Relaxed crystal structures

Y2Sc4Si6O21 (C2/m), relaxed in r2SCAN:
{"group": "C2/m", "cell": {"a": 6.641, "b": 25.942, "c": 4.701, "beta": 102.44}, "sites": [["Y", "4g", 0, 0.1027, 0], ["Sc", "4g", 0, 0.2312, 0], ["Sc", "4g", 0, 0.4368, 0], ["Si", "4i", 0.2279, 0, 0.4179], ["Si", "8j", 0.2189, 0.3311, 0.4064], ["O", "2c", 0, 0, 0.5], ["O", "4h", 0, 0.327, 0.5], ["O", "4i", 0.3861, 0, 0.7318], ["O", "8j", 0.3897, 0.3302, 0.7125], ["O", "8j", 0.2505, 0.0511, 0.2258], ["O", "8j", 0.2355, 0.2812, 0.2028], ["O", "8j", 0.2229, 0.3846, 0.2216]]}

Sc4Hf2Si6O19N2 (C2/m), relaxed in r2SCAN:
{"group": "C2/m", "cell": {"a": 6.543, "b": 25.508, "c": 4.721, "beta": 102.29}, "sites": [["Sc", "4g", 0, 0.1038, 0], ["Sc", "4g", 0, 0.2303, 0], ["Hf", "4g", 0, 0.4395, 0], ["Si", "4i", 0.2252, 0, 0.4098], ["Si", "8j", 0.2244, 0.3327, 0.4098], ["O", "2c", 0, 0, 0.5], ["O", "4h", 0, 0.3336, 0.5], ["N", "4i", 0.3988, 0, 0.7264], ["O", "8j", 0.3925, 0.3326, 0.7193], ["O", "8j", 0.2295, 0.0531, 0.2084], ["O", "8j", 0.236, 0.2803, 0.2146], ["O", "8j", 0.2366, 0.3847, 0.2116]]}

Sc4Hf2Si6O19N2 (C2/m), relaxed in r2SCAN:
{"group": "C2/m", "cell": {"a": 6.731, "b": 24.943, "c": 4.645, "beta": 103.11}, "sites": [["Hf", "4g", 0, 0.1037, 0], ["Sc", "4g", 0, 0.2337, 0], ["Sc", "4g", 0, 0.432, 0], ["Si", "4i", 0.2219, 0, 0.4194], ["Si", "8j", 0.2162, 0.3352, 0.4145], ["O", "2c", 0, 0, 0.5], ["N", "4h", 0, 0.348, 0.5], ["O", "4i", 0.3937, 0, 0.7268], ["O", "8j", 0.3965, 0.3329, 0.7231], ["O", "8j", 0.2302, 0.0524, 0.2136], ["O", "8j", 0.2364, 0.2819, 0.2146], ["O", "8j", 0.2604, 0.3883, 0.2182]]}

Sc4Zr2Si6O19N2 (C2/m), relaxed in r2SCAN:
{"group": "C2/m", "cell": {"a": 6.567, "b": 25.576, "c": 4.718, "beta": 102.38}, "sites": [["Sc", "4g", 0, 0.1041, 0], ["Sc", "4g", 0, 0.2303, 0], ["Zr", "4g", 0, 0.4391, 0], ["Si", "4i", 0.2233, 0, 0.4084], ["Si", "8j", 0.2242, 0.3325, 0.4104], ["O", "2c", 0, 0, 0.5], ["O", "4h", 0, 0.3346, 0.5], ["N", "4i", 0.3993, 0, 0.7253], ["O", "8j", 0.3916, 0.3322, 0.7201], ["O", "8j", 0.2269, 0.053, 0.2085], ["O", "8j", 0.2348, 0.2803, 0.2148], ["O", "8j", 0.2402, 0.3843, 0.2131]]}

Sc3HfSi4O13N (P2/m), relaxed in r2SCAN:
{"group": "P2/m", "cell": {"a": 6.536, "b": 17.002, "c": 4.714, "beta": 102.41}, "sites": [["Hf", "2j", 0.5, 0.0908, 0], ["Sc", "2i", 0, 0.1562, 0], ["Sc", "2i", 0, 0.3462, 0], ["Sc", "2j", 0.5, 0.4052, 0], ["Si", "2m", 0.225, 0, 0.409], ["Si", "4o", 0.7244, 0.2515, 0.4094], ["Si", "2n", 0.2243, 0.5, 0.4097], ["N", "2m", 0.3991, 0, 0.7261], ["O", "1c", 0, 0, 0.5], ["O", "2l", 0.5, 0.25, 0.5], ["O", "1f", 0, 0.5, 0.5], ["O", "4o", 0.2291, 0.0798, 0.2078], ["O", "4o", 0.8928, 0.2516, 0.7194], ["O", "4o", 0.7358, 0.3301, 0.2143], ["O", "4o", 0.7364, 0.1733, 0.2114], ["O", "2n", 0.3929, 0.5, 0.7201], ["O", "4o", 0.2365, 0.4215, 0.2141]]}

Sc3HfSi4O13N (C2/m), relaxed in r2SCAN:
{"group": "C2/m", "cell": {"a": 13.068, "b": 17.003, "c": 4.714, "beta": 102.46}, "sites": [["Hf", "4g", 0, 0.091, 0], ["Sc", "4g", 0, 0.4056, 0], ["Sc", "8j", 0.2525, 0.155, 0.0007], ["Si", "4i", 0.362, 0, 0.4123], ["Si", "4i", 0.1374, 0, 0.5932], ["Si", "8j", 0.1121, 0.2501, 0.4092], ["N", "4i", 0.0518, 0, 0.2741], ["O", "4i", 0.253, 0, 0.5172], ["O", "4h", 0, 0.2477, 0.5], ["O", "4i", 0.4482, 0, 0.7205], ["O", "8j", 0.3682, 0.0786, 0.2159], ["O", "8j", 0.1355, 0.0797, 0.7936], ["O", "8j", 0.1964, 0.2499, 0.7193], ["O", "8j", 0.119, 0.1723, 0.2108], ["O", "8j", 0.117, 0.329, 0.2144]]}

Y2Sc4Si6O21 (C2), relaxed in r2SCAN:
{"group": "C2", "cell": {"a": 6.648, "b": 25.899, "c": 4.689, "beta": 102.25}, "sites": [["Y", "2a", 0, 0.103, 0], ["Y", "2a", 0, 0.4342, 0], ["Sc", "2a", 0, 0.7701, 0], ["Sc", "2a", 0, 0.2319, 0], ["Sc", "2a", 0, 0.5646, 0], ["Sc", "2a", 0, 0.8959, 0], ["Si", "4c", 0.2202, 0.0023, 0.4113], ["Si", "4c", 0.2242, 0.3339, 0.4157], ["Si", "4c", 0.2185, 0.671, 0.4067], ["O", "2b", 0, 0.0136, 0.5], ["O", "2b", 0, 0.3431, 0.5], ["O", "2b", 0, 0.678, 0.5], ["O", "4c", 0.3857, 0.0012, 0.7188], ["O", "4c", 0.3868, 0.3316, 0.7271], ["O", "4c", 0.389, 0.6706, 0.7126], ["O", "4c", 0.254, 0.0516, 0.2113], ["O", "4c", 0.2162, 0.9488, 0.2252], ["O", "4c", 0.2578, 0.3845, 0.2232], ["O", "4c", 0.2273, 0.2823, 0.22], ["O", "4c", 0.2384, 0.721, 0.2017], ["O", "4c", 0.2193, 0.6176, 0.2218]]}

Y2Sc4Si6O21 (P21/c), relaxed in r2SCAN:
{"group": "P2_1/c", "cell": {"a": 4.685, "b": 10.409, "c": 16.145, "beta": 96.46}, "sites": [["Sc", "4e", 0.8971, 0.3504, 0.0311], ["Y", "4e", 0.8839, 0.3503, 0.3648], ["Sc", "4e", 0.8949, 0.3442, 0.6961], ["Si", "4e", 0.3589, 0.3856, 0.2147], ["Si", "4e", 0.3682, 0.3816, 0.5508], ["Si", "4e", 0.3536, 0.3905, 0.8842], ["O", "2b", 0.5, 0.5, 0.5], ["O", "4e", 0.5113, 0.4908, 0.1618], ["O", "4e", 0.2171, 0.4585, 0.2906], ["O", "4e", 0.2034, 0.4412, 0.6261], ["O", "4e", 0.1875, 0.4534, 0.9583], ["O", "4e", 0.1064, 0.318, 0.1526], ["O", "4e", 0.1288, 0.3067, 0.4883], ["O", "4e", 0.1222, 0.3184, 0.8166], ["O", "4e", 0.6115, 0.286, 0.251], ["O", "4e", 0.6378, 0.2931, 0.5871], ["O", "4e", 0.6193, 0.3015, 0.9245]]}
